Relaxed structures from a DFT study of these cases:
- the sublimation Ga3(CH4N)3H6(s) → Ga3(CH4N)3H6(g) (CH4N has SMILES C[NH-]); molecular crystal, 4 formula units per primitive cell
- the sublimation 1/3 Ga3(CH4N)3H6(s) → GaCH6N(g) (CH4N has SMILES C[NH-]); molecular crystal, 4 formula units per primitive cell
- solid Ga3(CH4N)3H6 (CH4N has SMILES C[NH-]); molecular crystal, 4 formula units per primitive cell
- gaseous Ga3(CH4N)3H6 (CH4N has SMILES C[NH-]); 4 formula units per primitive cell
- gaseous GaCH6N, the monomer of Ga3(CH4N)3H6 (CH4N has SMILES C[NH-]); 4 formula units per primitive cell

They can include metastable forms, forms that only their symmetry keeps from distorting, and reference structures, such as a clean host or a free molecule. Many lattices were held, and may come from another functional.

The crystal (Ga3(CH4N)3H6), relaxed in rev-vdW-DF2 with the lattice free:
{"group": "Pna2_1", "cell": {"a": 24.548, "b": 5.274, "c": 8.615}, "sites": [["C", "4a", 0.0031, 0.1458, 0.1146], ["C", "4a", 0.1696, 0.8232, 0.3204], ["C", "4a", 0.1757, 0.4311, 0.9353], ["Ga", "4a", 0.0774, 0.5542, 0.4502], ["Ga", "4a", 0.0831, 0.7214, 0.8259], ["Ga", "4a", 0.1967, 0.6282, 0.6265], ["H", "4a", 0.0129, 0.4875, 0.6726], ["H", "4a", 0.0196, 0.0253, 0.5802], ["H", "4a", 0.0267, 0.1008, 0.22], ["H", "4a", 0.0319, 0.1934, 0.0207], ["H", "4a", 0.0449, 0.652, 0.3049], ["H", "4a", 0.0532, 0.6425, 0.9796], ["H", "4a", 0.0964, 0.2694, 0.4648], ["H", "4a", 0.1029, 0.0027, 0.8002], ["H", "4a", 0.13, 0.9457, 0.5144], ["H", "4a", 0.1301, 0.3215, 0.75], ["H", "4a", 0.1395, 0.8879, 0.2336], ["H", "4a", 0.1476, 0.3669, 0.0274], ["H", "4a", 0.1888, 0.648, 0.2774], ["H", "4a", 0.1972, 0.6014, 0.9766], ["H", "4a", 0.2013, 0.97, 0.3312], ["H", "4a", 0.206, 0.2799, 0.9157], ["H", "4a", 0.2252, 0.4006, 0.541], ["H", "4a", 0.2287, 0.8503, 0.7069], ["N", "4a", 0.0359, 0.6435, 0.642], ["N", "4a", 0.1433, 0.7732, 0.4729], ["N", "4a", 0.146, 0.4906, 0.7896]]}

A free molecule (3 C, 3 Ga, 18 H and 3 N atoms), relaxed in rev-vdW-DF2:
27
pbc="F F F"
H -2.501 -0.92 -2.693
H -2.812 -0.109 -1.138
H -2.593 0.868 -2.608
H 3.133 2.123 0.936
H 1.601 2.979 1.237
H 2.345 3.043 -0.383
H -0.691 -2.147 2.914
H 0.425 -2.991 1.814
H -1.33 -3.046 1.503
H -0.3 0.101 -2.674
H 1.924 0.65 -0.555
H -1.225 -0.647 1.096
H -0.066 2.842 -1.784
H -1.454 1.789 0.374
H -1.086 -2.831 -1.261
H 1.444 -1.686 -1.204
H 0.529 0.9 2.858
H 2.376 -0.922 1.878
C -2.251 -0.039 -2.081
C 2.163 2.397 0.491
C -0.506 -2.408 1.859
N -0.798 0.02 -1.781
N 1.377 1.193 0.123
N -0.359 -1.193 1.02
Ga -0.361 1.704 -0.748
Ga -0.099 -1.663 -0.918
Ga 1.115 -0.007 1.724

A free molecule (1 C, 1 Ga, 6 H and 1 N atoms), relaxed in rev-vdW-DF2:
9
pbc="F F F"
H -0.285 0.914 1.265
H -2.56 -1.082 1.05
H -1.021 -1.853 -1.16
H 1.084 1.648 -0.671
H 1.189 -0.069 -1.122
H 1.989 0.505 0.358
N -0.134 0.309 0.461
Ga -1.349 -0.99 0.087
C 1.086 0.618 -0.269
